Relaxed structures from a DFT study of an adlayer of OH on Co/Si-terminated CoSi2(110)

They can include metastable forms and reference structures, such as a clean host or a free molecule. Learned potentials proposed many of the starting structures, and made any amorphous part.

A slab (Co30H16O16Si60), relaxed in rev-vdW-DF2 with the first 54 atoms held:
122
Lattice="11.3475 0 0 -3.7825 10.6985 0 0 0 25" pbc="T T F"
Co 0 0 6
Si 6.935 0.446 6
Si 9.456 1.337 6
Co 5.043 1.783 6
Si 0.63 2.229 6
Si 3.152 3.12 6
Co -1.261 3.566 6
Si 5.674 4.012 6
Si 8.195 4.904 6
Co 3.783 5.349 6
Si -0.63 5.795 6
Si 1.891 6.687 6
Co -2.522 7.132 6
Si 4.413 7.578 6
Si 6.935 8.47 6
Co 2.522 8.915 6
Si -1.891 9.361 6
Si 0.63 10.253 6
Si 1.261 0.446 7.891
Co 8.195 0.892 7.891
Si 3.783 1.337 7.891
Si 6.304 2.229 7.891
Co 1.891 2.675 7.891
Si 8.826 3.12 7.891
Si 0 4.012 7.891
Co 6.935 4.458 7.891
Si 2.522 4.904 7.891
Si 5.043 5.795 7.891
Co 0.63 6.241 7.891
Si 7.565 6.687 7.891
Si -1.261 7.578 7.891
Co 5.674 8.024 7.891
Si 1.261 8.47 7.891
Si 3.782 9.361 7.891
Co -0.63 9.807 7.891
Si 6.304 10.253 7.891
Co 0 0 9.783
Si 6.935 0.446 9.783
Si 9.456 1.337 9.783
Co 5.043 1.783 9.783
Si 0.63 2.229 9.783
Si 3.152 3.12 9.783
Co -1.261 3.566 9.783
Si 5.674 4.012 9.783
Si 8.195 4.904 9.783
Co 3.783 5.349 9.783
Si -0.63 5.795 9.783
Si 1.891 6.687 9.783
Co -2.522 7.132 9.783
Si 4.413 7.578 9.783
Si 6.935 8.47 9.783
Co 2.522 8.915 9.783
Si -1.891 9.361 9.783
Si 0.63 10.253 9.783
Si 5.169 5.851 11.414
Si 3.685 1.271 11.469
Si -1.137 7.57 11.486
Si 6.192 10.245 11.511
Si 1.176 0.424 11.691
Si 6.232 2.26 11.682
Si 8.816 3.117 11.655
Si 0.017 4.019 11.665
Si 2.62 4.904 11.685
Si 7.646 6.741 11.682
Si 1.279 8.499 11.683
Si 3.743 9.357 11.688
Co 8.133 0.907 11.848
Co 0.718 6.23 11.827
Co 1.944 2.672 11.887
Co 6.922 4.502 11.86
Co 5.675 8.018 11.91
Co -0.683 9.786 11.889
Co 4.663 1.764 13.323
Co 4.22 5.472 13.278
Co -2.202 7.279 13.335
Co 7.257 10.586 13.365
Si 6.607 0.525 13.503
Si 0.461 2.061 13.464
Co 10.063 3.584 13.463
Si 8.385 5.145 13.466
Si 2.197 6.645 13.5
Co 2.487 8.943 13.521
Si 3.211 3.481 13.629
Si 5.668 3.747 13.601
Si 7.145 8.316 13.573
Si -2.135 9.521 13.589
Si 9.288 1.424 13.704
Si -0.463 5.756 13.653
Si 4.392 7.728 13.695
Si 0.547 10.199 13.682
O -0.867 6.987 14.81
O 9.782 0.234 14.878
O 3.919 0.721 14.878
O 8.938 2.631 14.883
O -0.093 4.557 14.86
O 0.892 8.973 14.912
O 4.192 9.015 14.898
H 7.986 2.872 15.002
O 4.802 6.532 15.005
H -0.203 7.717 14.965
H 5.32 10.219 15.042
H 2.974 0.788 15.145
O 1 1.849 15.093
O 7.999 5.317 15.145
O 6.874 0.755 15.17
O 6.271 3.49 15.167
O 2.717 3.735 15.22
O 2.029 6.339 15.176
O 7.048 7.901 15.244
O -1.905 9.785 15.265
H 2.058 5.359 15.357
H 7.834 6.266 15.375
H 6.479 1.594 15.497
H 2.002 3.096 15.486
H 6.804 4.295 15.46
H 3.984 6.371 15.538
H 6.216 7.419 15.485
H 0.352 1.363 15.639
H -0.588 4.747 15.682
H 3.903 8.717 15.781
H -2.6 9.31 15.764
H 1.049 9.425 15.765

A slab (Co30H16O16Si60), relaxed in rev-vdW-DF2 with the first 54 atoms held:
122
Lattice="11.3475 0 0 -3.7825 10.6985 0 0 0 25" pbc="T T F"
Co 0 0 6
Si 6.935 0.446 6
Si 9.456 1.337 6
Co 5.043 1.783 6
Si 0.63 2.229 6
Si 3.152 3.12 6
Co -1.261 3.566 6
Si 5.674 4.012 6
Si 8.195 4.904 6
Co 3.783 5.349 6
Si -0.63 5.795 6
Si 1.891 6.687 6
Co -2.522 7.132 6
Si 4.413 7.578 6
Si 6.935 8.47 6
Co 2.522 8.915 6
Si -1.891 9.361 6
Si 0.63 10.253 6
Si 1.261 0.446 7.891
Co 8.195 0.892 7.891
Si 3.783 1.337 7.891
Si 6.304 2.229 7.891
Co 1.891 2.675 7.891
Si 8.826 3.12 7.891
Si 0 4.012 7.891
Co 6.935 4.458 7.891
Si 2.522 4.904 7.891
Si 5.043 5.795 7.891
Co 0.63 6.241 7.891
Si 7.565 6.687 7.891
Si -1.261 7.578 7.891
Co 5.674 8.024 7.891
Si 1.261 8.47 7.891
Si 3.782 9.361 7.891
Co -0.63 9.807 7.891
Si 6.304 10.253 7.891
Co 0 0 9.783
Si 6.935 0.446 9.783
Si 9.456 1.337 9.783
Co 5.043 1.783 9.783
Si 0.63 2.229 9.783
Si 3.152 3.12 9.783
Co -1.261 3.566 9.783
Si 5.674 4.012 9.783
Si 8.195 4.904 9.783
Co 3.783 5.349 9.783
Si -0.63 5.795 9.783
Si 1.891 6.687 9.783
Co -2.522 7.132 9.783
Si 4.413 7.578 9.783
Si 6.935 8.47 9.783
Co 2.522 8.915 9.783
Si -1.891 9.361 9.783
Si 0.63 10.253 9.783
Si 5.183 5.789 11.435
Si 0.115 4.084 11.471
Si 1.144 8.463 11.471
Si 6.237 10.224 11.553
Si 1.173 0.424 11.712
Si 3.767 1.347 11.654
Si 6.282 2.249 11.681
Si 8.872 3.104 11.671
Si 2.637 4.972 11.709
Si 7.622 6.688 11.669
Si -1.26 7.533 11.675
Si 3.707 9.346 11.67
Co 8.171 0.876 11.824
Co 5.619 7.98 11.809
Co -0.682 9.817 11.85
Co 1.885 2.714 11.894
Co 6.983 4.454 11.88
Co 0.717 6.259 11.916
Co -0.93 3.598 13.285
Co 4.198 5.606 13.321
Co 2.186 8.813 13.316
Si 6.72 0.281 13.47
Si 9.508 1.551 13.514
Co 4.978 1.836 13.47
Si 3.322 3.447 13.533
Si 8.493 4.837 13.542
Co -2.45 7.087 13.516
Si 7.014 8.321 13.472
Si -2.118 9.379 13.53
Co 7.239 10.539 13.494
Si 0.613 1.947 13.581
Si 2.19 6.571 13.641
Si 4.228 7.887 13.6
Si 5.801 3.993 13.713
Si -0.482 5.863 13.746
Si 0.484 10.345 13.682
O 0.822 9.015 14.826
O 3.931 0.81 14.909
O 6.197 2.794 14.905
O -0.099 4.564 14.863
O 5.532 5.34 14.889
O -0.967 6.983 14.928
O 7.274 7.456 14.915
H -0.406 7.796 15.048
O 7.094 0.102 15.123
H 2.97 0.963 15.087
H 6.672 6.683 15.081
O 4.666 8.469 15.111
O 9.086 1.734 15.174
O 1.202 1.804 15.186
O 2.941 3.696 15.18
O 8.348 4.507 15.202
O -1.802 9.659 15.165
O 1.959 6.297 15.276
H 4.15 9.298 15.32
H 7.748 0.812 15.392
H 8.326 3.547 15.416
H 2.247 3.064 15.508
H 2.124 5.35 15.501
O 6.98 10.529 15.511
H 9.722 1.048 15.603
H -0.754 4.578 15.594
H -2.676 9.812 15.609
H 0.659 1.145 15.687
H 5.676 2.801 15.73
H 5.001 5.127 15.682
H 1.208 9.332 15.668
H 6.526 9.719 15.812

A slab (Co30H16O16Si60), relaxed in rev-vdW-DF2 with the first 54 atoms held:
122
Lattice="11.3475 0 0 -3.7825 10.6985 0 0 0 25" pbc="T T F"
Co 0 0 6
Si 6.935 0.446 6
Si 9.456 1.337 6
Co 5.043 1.783 6
Si 0.63 2.229 6
Si 3.152 3.12 6
Co -1.261 3.566 6
Si 5.674 4.012 6
Si 8.195 4.904 6
Co 3.783 5.349 6
Si -0.63 5.795 6
Si 1.891 6.687 6
Co -2.522 7.132 6
Si 4.413 7.578 6
Si 6.935 8.47 6
Co 2.522 8.915 6
Si -1.891 9.361 6
Si 0.63 10.253 6
Si 1.261 0.446 7.891
Co 8.195 0.892 7.891
Si 3.783 1.337 7.891
Si 6.304 2.229 7.891
Co 1.891 2.675 7.891
Si 8.826 3.12 7.891
Si 0 4.012 7.891
Co 6.935 4.458 7.891
Si 2.522 4.904 7.891
Si 5.043 5.795 7.891
Co 0.63 6.241 7.891
Si 7.565 6.687 7.891
Si -1.261 7.578 7.891
Co 5.674 8.024 7.891
Si 1.261 8.47 7.891
Si 3.782 9.361 7.891
Co -0.63 9.807 7.891
Si 6.304 10.253 7.891
Co 0 0 9.783
Si 6.935 0.446 9.783
Si 9.456 1.337 9.783
Co 5.043 1.783 9.783
Si 0.63 2.229 9.783
Si 3.152 3.12 9.783
Co -1.261 3.566 9.783
Si 5.674 4.012 9.783
Si 8.195 4.904 9.783
Co 3.783 5.349 9.783
Si -0.63 5.795 9.783
Si 1.891 6.687 9.783
Co -2.522 7.132 9.783
Si 4.413 7.578 9.783
Si 6.935 8.47 9.783
Co 2.522 8.915 9.783
Si -1.891 9.361 9.783
Si 0.63 10.253 9.783
Si 5.178 5.84 11.428
Si 3.689 1.303 11.48
Si -1.165 7.581 11.523
Si 6.198 10.24 11.514
Si 1.19 0.426 11.677
Si 6.243 2.238 11.671
Si 8.822 3.119 11.655
Si 0.001 4.025 11.656
Si 2.573 4.894 11.658
Si 7.654 6.72 11.698
Si 1.287 8.49 11.681
Si 3.756 9.34 11.689
Co 8.136 0.899 11.805
Co 1.897 2.665 11.848
Co 0.686 6.237 11.815
Co 6.932 4.475 11.869
Co 5.683 8.006 11.892
Co -0.639 9.814 11.863
Co 4.136 5.439 13.245
Co 4.714 1.736 13.323
Co -2.232 7.258 13.393
Co 7.283 10.579 13.362
Si 6.65 0.49 13.483
Si 0.46 2.053 13.476
Co -1.263 3.579 13.47
Si 5.62 3.764 13.543
Si 8.334 5.102 13.523
Si 2.176 6.64 13.478
Co 2.524 8.908 13.531
Si -2.106 9.5 13.508
Si 9.31 1.411 13.619
Si 3.192 3.415 13.558
Si -0.487 5.746 13.636
Si 7.14 8.327 13.565
Si 4.454 7.685 13.714
Si 0.604 10.161 13.668
O 9.743 0.226 14.819
O 8.842 2.618 14.797
O -0.054 4.549 14.838
O -0.874 6.961 14.825
O 4.01 0.676 14.891
O 4.775 6.447 14.942
O 0.886 8.919 14.907
O 4.206 8.965 14.901
H -0.193 7.681 14.966
H 5.284 10.204 14.968
O 6.911 0.77 15.137
O 0.905 1.895 15.142
O 7.888 5.343 15.143
H 3.08 0.68 15.192
O 6.002 3.533 15.231
O 2.801 3.631 15.2
O 2.024 6.303 15.159
O 7.082 7.996 15.23
O -2.014 9.934 15.201
H 2.03 5.325 15.323
H 1.018 0.946 15.391
H 6.732 1.71 15.37
H 7.218 7.029 15.421
H 2.072 2.994 15.459
H 7.195 4.703 15.455
H 3.945 6.323 15.467
H 9.223 2.385 15.666
H 5.158 3.515 15.727
H -0.483 4.786 15.684
H -2.639 9.334 15.672
H 4.073 8.627 15.807
H 1.071 9.364 15.759

A slab (Co30H17O17Si60), relaxed in rev-vdW-DF2 with the first 54 atoms held:
124
Lattice="11.3475 0 0 -3.7825 10.6985 0 0 0 25" pbc="T T F"
Co 0 0 6
Si 6.935 0.446 6
Si 9.456 1.337 6
Co 5.043 1.783 6
Si 0.63 2.229 6
Si 3.152 3.12 6
Co -1.261 3.566 6
Si 5.674 4.012 6
Si 8.195 4.904 6
Co 3.783 5.349 6
Si -0.63 5.795 6
Si 1.891 6.687 6
Co -2.522 7.132 6
Si 4.413 7.578 6
Si 6.935 8.47 6
Co 2.522 8.915 6
Si -1.891 9.361 6
Si 0.63 10.253 6
Si 1.261 0.446 7.891
Co 8.195 0.892 7.891
Si 3.783 1.337 7.891
Si 6.304 2.229 7.891
Co 1.891 2.675 7.891
Si 8.826 3.12 7.891
Si 0 4.012 7.891
Co 6.935 4.458 7.891
Si 2.522 4.904 7.891
Si 5.043 5.795 7.891
Co 0.63 6.241 7.891
Si 7.565 6.687 7.891
Si -1.261 7.578 7.891
Co 5.674 8.024 7.891
Si 1.261 8.47 7.891
Si 3.782 9.361 7.891
Co -0.63 9.807 7.891
Si 6.304 10.253 7.891
Co 0 0 9.783
Si 6.935 0.446 9.783
Si 9.456 1.337 9.783
Co 5.043 1.783 9.783
Si 0.63 2.229 9.783
Si 3.152 3.12 9.783
Co -1.261 3.566 9.783
Si 5.674 4.012 9.783
Si 8.195 4.904 9.783
Co 3.783 5.349 9.783
Si -0.63 5.795 9.783
Si 1.891 6.687 9.783
Co -2.522 7.132 9.783
Si 4.413 7.578 9.783
Si 6.935 8.47 9.783
Co 2.522 8.915 9.783
Si -1.891 9.361 9.783
Si 0.63 10.253 9.783
Si 6.439 2.234 11.482
Si 0.068 4.062 11.522
Si 6.24 10.214 11.542
Si 5.059 5.777 11.642
Si 7.554 6.643 11.621
Si 1.219 8.481 11.59
Si 1.196 0.439 11.693
Co 8.233 0.847 11.708
Si 3.749 1.406 11.654
Si 8.893 3.048 11.685
Si 2.524 4.934 11.676
Si -1.264 7.591 11.654
Co 5.658 7.999 11.732
Si 3.726 9.382 11.679
Co 0.635 6.263 11.757
Co -0.658 9.863 11.824
Co 6.964 4.396 11.906
Co 1.777 2.651 11.991
Co 5.258 1.966 13.265
Si -0.772 5.643 13.334
Co 11.08 0.044 13.413
Co -1.002 3.312 13.385
Co 8.803 7.036 13.432
Si 7.016 8.486 13.388
Co 2.331 8.996 13.426
Si 3.348 3.216 13.517
Co 3.784 5.47 13.473
Si 4.249 7.739 13.468
Si -2.101 9.358 13.453
Si 0.682 10.603 13.476
Si 7.035 0.589 13.619
Si 8.426 4.672 13.604
Si 1.857 6.779 13.551
Si 5.662 4.254 13.683
Si 0.888 2.142 13.991
O 5.453 5.598 14.805
O 7.343 7.579 14.829
O 1.12 7.937 14.757
O 0.593 3.68 14.861
O 2.29 5.726 14.87
O -0.963 6.363 14.897
O 7.832 1.686 15.005
Si 9.502 1.98 14.974
O 5.828 3.072 14.997
H 1.715 4.915 14.979
H 6.67 6.872 15.021
H -0.303 7.094 15.039
O 4.781 8.255 15.016
O 3.054 10.142 14.993
O 9.994 0.327 15.132
O 4.22 0.021 15.167
H 7.138 2.414 15.229
O -1.823 9.441 15.19
O 3.344 3.051 15.251
O 8.048 4.627 15.268
H 5.568 10.309 15.305
H 1.509 0.399 15.416
O 1.393 1.384 15.421
H 4.919 2.958 15.444
H 4.089 8.869 15.365
H -0.264 10.107 15.496
H 2.21 10.394 15.461
H 2.786 2.302 15.594
H 1.593 7.79 15.601
H -2.437 8.812 15.626
H 0.13 3.51 15.719
H 5.229 5.311 15.711
H 8.805 4.96 15.787
O 9.927 2.616 16.481
H 10.142 1.951 17.156

A slab (Co30H17O17Si60), relaxed in rev-vdW-DF2 with the first 54 atoms held:
124
Lattice="11.3475 0 0 -3.7825 10.6985 0 0 0 25" pbc="T T F"
Co 0 0 6
Si 6.935 0.446 6
Si 9.456 1.337 6
Co 5.043 1.783 6
Si 0.63 2.229 6
Si 3.152 3.12 6
Co -1.261 3.566 6
Si 5.674 4.012 6
Si 8.195 4.904 6
Co 3.783 5.349 6
Si -0.63 5.795 6
Si 1.891 6.687 6
Co -2.522 7.132 6
Si 4.413 7.578 6
Si 6.935 8.47 6
Co 2.522 8.915 6
Si -1.891 9.361 6
Si 0.63 10.253 6
Si 1.261 0.446 7.891
Co 8.195 0.892 7.891
Si 3.783 1.337 7.891
Si 6.304 2.229 7.891
Co 1.891 2.675 7.891
Si 8.826 3.12 7.891
Si 0 4.012 7.891
Co 6.935 4.458 7.891
Si 2.522 4.904 7.891
Si 5.043 5.795 7.891
Co 0.63 6.241 7.891
Si 7.565 6.687 7.891
Si -1.261 7.578 7.891
Co 5.674 8.024 7.891
Si 1.261 8.47 7.891
Si 3.782 9.361 7.891
Co -0.63 9.807 7.891
Si 6.304 10.253 7.891
Co 0 0 9.783
Si 6.935 0.446 9.783
Si 9.456 1.337 9.783
Co 5.043 1.783 9.783
Si 0.63 2.229 9.783
Si 3.152 3.12 9.783
Co -1.261 3.566 9.783
Si 5.674 4.012 9.783
Si 8.195 4.904 9.783
Co 3.783 5.349 9.783
Si -0.63 5.795 9.783
Si 1.891 6.687 9.783
Co -2.522 7.132 9.783
Si 4.413 7.578 9.783
Si 6.935 8.47 9.783
Co 2.522 8.915 9.783
Si -1.891 9.361 9.783
Si 0.63 10.253 9.783
Si 5.222 5.783 11.434
Si 0.058 4.14 11.513
Si 6.19 10.152 11.492
Si 3.733 1.381 11.636
Si -1.23 7.594 11.624
Si 1.148 0.444 11.666
Co 8.172 0.814 11.711
Si 6.316 2.236 11.652
Si 8.902 2.988 11.699
Si 2.556 4.968 11.665
Si 7.622 6.679 11.673
Si 1.239 8.536 11.65
Co 7.062 4.426 11.77
Co 0.677 6.311 11.813
Si 3.702 9.325 11.757
Co -0.732 9.869 11.805
Co 1.794 2.712 11.921
Co 5.568 7.935 11.938
Co 4.09 5.589 13.232
Co -0.902 3.25 13.353
Si 5.626 3.989 13.372
Co -2.404 7.128 13.443
Co 7.173 10.661 13.376
Co 4.947 1.865 13.465
Si 3.233 3.483 13.518
Si 8.539 4.788 13.451
Si 2.126 6.77 13.521
Si 7.055 8.359 13.482
Si -2.183 9.446 13.497
Si 6.924 0.717 13.613
Si -0.521 5.692 13.591
Co 2.386 8.988 13.567
Si 0.505 10.259 13.553
Si 0.786 1.852 13.693
Si 4.408 7.931 13.945
O 0.119 4.474 14.676
O 0.606 8.881 14.722
O 7.844 1.857 14.847
O -0.977 6.806 14.849
O 4.076 0.707 14.872
Si 9.563 2.035 14.949
H -0.36 7.594 14.912
O 5.801 3.33 14.99
O 4.743 6.481 14.953
O 7.307 7.65 15.031
O 10.038 0.412 15.137
H 3.147 1.005 15.066
O 8.025 4.748 15.077
O 2.893 10.403 15.093
O 1.506 1.557 15.225
H 7.245 2.598 15.184
O 2.988 3.704 15.214
O 1.948 6.399 15.184
O -2 9.676 15.229
H 1.879 5.429 15.333
H 6.61 7.012 15.311
O 4.891 8.966 15.262
H 5.673 10.282 15.283
H 1.36 0.6 15.495
H 5.001 3.536 15.529
H -0.329 4.389 15.545
H 5.927 0.114 15.578
H 2.418 3.002 15.607
H 3.996 6.375 15.586
H 4.074 9.452 15.555
H 8.59 5.292 15.656
H -2.605 9.031 15.657
H 0.694 9.171 15.65
O 9.809 2.738 16.457
H 10.113 2.128 17.149

A slab (Co30H18O18Si60), relaxed in rev-vdW-DF2 with the first 54 atoms held:
126
Lattice="11.3475 0 0 -3.7825 10.6985 0 0 0 25" pbc="T T F"
Co 0 0 6
Si 6.935 0.446 6
Si 9.456 1.337 6
Co 5.043 1.783 6
Si 0.63 2.229 6
Si 3.152 3.12 6
Co -1.261 3.566 6
Si 5.674 4.012 6
Si 8.195 4.904 6
Co 3.783 5.349 6
Si -0.63 5.795 6
Si 1.891 6.687 6
Co -2.522 7.132 6
Si 4.413 7.578 6
Si 6.935 8.47 6
Co 2.522 8.915 6
Si -1.891 9.361 6
Si 0.63 10.253 6
Si 1.261 0.446 7.891
Co 8.195 0.892 7.891
Si 3.783 1.337 7.891
Si 6.304 2.229 7.891
Co 1.891 2.675 7.891
Si 8.826 3.12 7.891
Si 0 4.012 7.891
Co 6.935 4.458 7.891
Si 2.522 4.904 7.891
Si 5.043 5.795 7.891
Co 0.63 6.241 7.891
Si 7.565 6.687 7.891
Si -1.261 7.578 7.891
Co 5.674 8.024 7.891
Si 1.261 8.47 7.891
Si 3.782 9.361 7.891
Co -0.63 9.807 7.891
Si 6.304 10.253 7.891
Co 0 0 9.783
Si 6.935 0.446 9.783
Si 9.456 1.337 9.783
Co 5.043 1.783 9.783
Si 0.63 2.229 9.783
Si 3.152 3.12 9.783
Co -1.261 3.566 9.783
Si 5.674 4.012 9.783
Si 8.195 4.904 9.783
Co 3.783 5.349 9.783
Si -0.63 5.795 9.783
Si 1.891 6.687 9.783
Co -2.522 7.132 9.783
Si 4.413 7.578 9.783
Si 6.935 8.47 9.783
Co 2.522 8.915 9.783
Si -1.891 9.361 9.783
Si 0.63 10.253 9.783
Si 5.246 5.855 11.429
Si -1.16 7.597 11.484
Si 3.775 1.342 11.648
Si 0.012 4.024 11.635
Si 2.475 4.864 11.603
Si 1.252 8.528 11.643
Si 6.242 10.216 11.575
Si 1.15 0.421 11.718
Co 8.155 0.895 11.727
Si 6.324 2.265 11.668
Si 8.854 3.083 11.678
Si 7.629 6.755 11.677
Si 3.747 9.371 11.684
Co 1.88 2.647 11.776
Co 7.011 4.506 11.777
Co 0.665 6.265 11.777
Co -0.717 9.814 11.851
Co 5.597 8.006 12.011
Co 3.978 5.554 13.087
Co -2.218 7.232 13.31
Si 3.313 3.346 13.406
Co -1.195 3.56 13.439
Si 5.629 3.983 13.431
Si 8.411 5.064 13.442
Si 2.092 6.841 13.423
Co 5.044 1.78 13.478
Si 0.555 2.038 13.491
Co 2.482 9.118 13.52
Co 7.225 10.614 13.522
Si -0.459 5.697 13.614
Si 7.155 8.296 13.581
Si -2.111 9.486 13.613
Si 0.473 10.155 13.665
Si 9.117 1.14 13.77
Si 4.381 7.997 14.027
O 8.948 2.61 14.737
O 3.891 0.723 14.76
O 0.005 4.524 14.849
O 4.522 6.436 14.802
O -0.93 6.888 14.774
O 0.741 8.858 14.81
H 2.932 0.917 14.926
H -0.292 7.646 14.941
O 1.235 1.875 15.042
O 2.993 3.67 15.045
O 6.258 1.543 15.124
O 5.898 4.081 15.123
O 8.082 5.255 15.108
O 1.908 6.414 15.077
Si 3.04 10.635 15.066
O 8.459 0.283 15.161
H 6.939 2.24 15.211
H 1.813 5.44 15.186
O 7.206 7.707 15.196
O -1.767 9.642 15.246
H 7.563 6.766 15.3
H 2.277 3.055 15.38
H 7.235 4.796 15.388
H 3.735 6.327 15.395
H 0.632 1.149 15.506
H 9.297 2.495 15.643
H 5.049 3.944 15.598
H 5.116 9.584 15.638
O 7.313 10.693 15.581
H -0.454 4.786 15.674
O 5.016 8.582 15.687
H 1.067 9.156 15.698
H -2.628 9.823 15.721
H 5.969 8.146 15.755
H 10.264 0.166 16.05
O 2.486 10.047 16.548
H 5.965 0.045 17.156

A slab (Co30H18O18Si60), relaxed in rev-vdW-DF2 with the first 54 atoms held:
126
Lattice="11.3475 0 0 -3.7825 10.6985 0 0 0 25" pbc="T T F"
Co 0 0 6
Si 6.935 0.446 6
Si 9.456 1.337 6
Co 5.043 1.783 6
Si 0.63 2.229 6
Si 3.152 3.12 6
Co -1.261 3.566 6
Si 5.674 4.012 6
Si 8.195 4.904 6
Co 3.783 5.349 6
Si -0.63 5.795 6
Si 1.891 6.687 6
Co -2.522 7.132 6
Si 4.413 7.578 6
Si 6.935 8.47 6
Co 2.522 8.915 6
Si -1.891 9.361 6
Si 0.63 10.253 6
Si 1.261 0.446 7.891
Co 8.195 0.892 7.891
Si 3.783 1.337 7.891
Si 6.304 2.229 7.891
Co 1.891 2.675 7.891
Si 8.826 3.12 7.891
Si 0 4.012 7.891
Co 6.935 4.458 7.891
Si 2.522 4.904 7.891
Si 5.043 5.795 7.891
Co 0.63 6.241 7.891
Si 7.565 6.687 7.891
Si -1.261 7.578 7.891
Co 5.674 8.024 7.891
Si 1.261 8.47 7.891
Si 3.782 9.361 7.891
Co -0.63 9.807 7.891
Si 6.304 10.253 7.891
Co 0 0 9.783
Si 6.935 0.446 9.783
Si 9.456 1.337 9.783
Co 5.043 1.783 9.783
Si 0.63 2.229 9.783
Si 3.152 3.12 9.783
Co -1.261 3.566 9.783
Si 5.674 4.012 9.783
Si 8.195 4.904 9.783
Co 3.783 5.349 9.783
Si -0.63 5.795 9.783
Si 1.891 6.687 9.783
Co -2.522 7.132 9.783
Si 4.413 7.578 9.783
Si 6.935 8.47 9.783
Co 2.522 8.915 9.783
Si -1.891 9.361 9.783
Si 0.63 10.253 9.783
Si 5.198 5.851 11.493
Si -1.152 7.585 11.506
Si 6.224 10.209 11.516
Si 3.789 1.347 11.648
Si 0.031 4.035 11.632
Si 2.494 4.834 11.595
Si 1.151 0.391 11.701
Co 8.134 0.868 11.688
Si 6.313 2.264 11.672
Si 8.84 3.106 11.664
Si 7.61 6.738 11.677
Si 1.295 8.578 11.684
Si 3.737 9.365 11.683
Co 1.873 2.621 11.793
Co 6.99 4.497 11.78
Co 0.731 6.298 11.84
Co -0.699 9.812 11.812
Co 5.59 8.036 12.018
Co 3.892 5.555 13.144
Co -2.237 7.182 13.323
Si 9.433 1.428 13.395
Si 3.31 3.317 13.418
Si 8.438 4.993 13.434
Co 5.084 1.756 13.487
Si 0.557 1.971 13.492
Co -1.134 3.536 13.467
Si 5.604 4.007 13.459
Si 2.107 6.99 13.517
Co 7.189 10.51 13.467
Si -0.432 5.762 13.643
Si 7.136 8.217 13.616
Co 2.573 9.28 13.622
Si -2.122 9.446 13.552
Si 0.457 10.212 13.626
Si 4.477 8.246 14.22
O 4.54 6.568 14.724
O 0.719 8.897 14.722
O 3.856 0.749 14.753
O 8.912 2.213 14.826
O -0.012 4.538 14.822
O -0.946 6.918 14.808
H 2.896 0.917 14.93
H -0.335 7.701 14.939
O 2.941 3.666 15.041
O 1.158 1.847 15.081
H 7.097 2.136 15.132
O 5.876 4.157 15.138
O 8.176 5.091 15.114
O 1.905 6.504 15.14
O 6.292 1.567 15.18
H 1.885 5.523 15.223
O 7.257 7.578 15.184
O -1.81 9.68 15.181
H 7.615 6.646 15.288
H 2.203 3.088 15.379
H 7.336 4.638 15.416
H 3.919 6.416 15.471
O 7.162 10.628 15.451
Si 2.968 10.657 15.489
H 0.535 1.213 15.568
H 9.054 1.647 15.635
H 5.125 3.792 15.649
H -0.525 4.705 15.641
H -2.711 9.9 15.586
O 5.106 8.732 15.746
H 0.945 9.239 15.655
H 6.417 10.104 15.797
H 5.883 8.132 15.929
O 8.064 0.346 16.463
O 1.856 10.051 16.626
H 4.742 10.202 16.665
H 5.262 0.008 17.238
